Relaxed crystal structures

SrMg2V2O8 (I41cd), relaxed in r2SCAN:
{"group": "I4_1cd", "cell": {"a": 12.23, "c": 8.446}, "sites": [["Sr", "8a", 0, 0, 0], ["Mg", "16b", 0.1662, 0.1688, 0.2825], ["V", "16b", 0.0807, 0.2604, 0.9129], ["O", "16b", 0.001, 0.1723, 0.3165], ["O", "16b", 0.0024, 0.3538, 0.5032], ["O", "16b", 0.157, 0.1821, 0.043], ["O", "16b", 0.16, 0.3305, 0.7763]]}
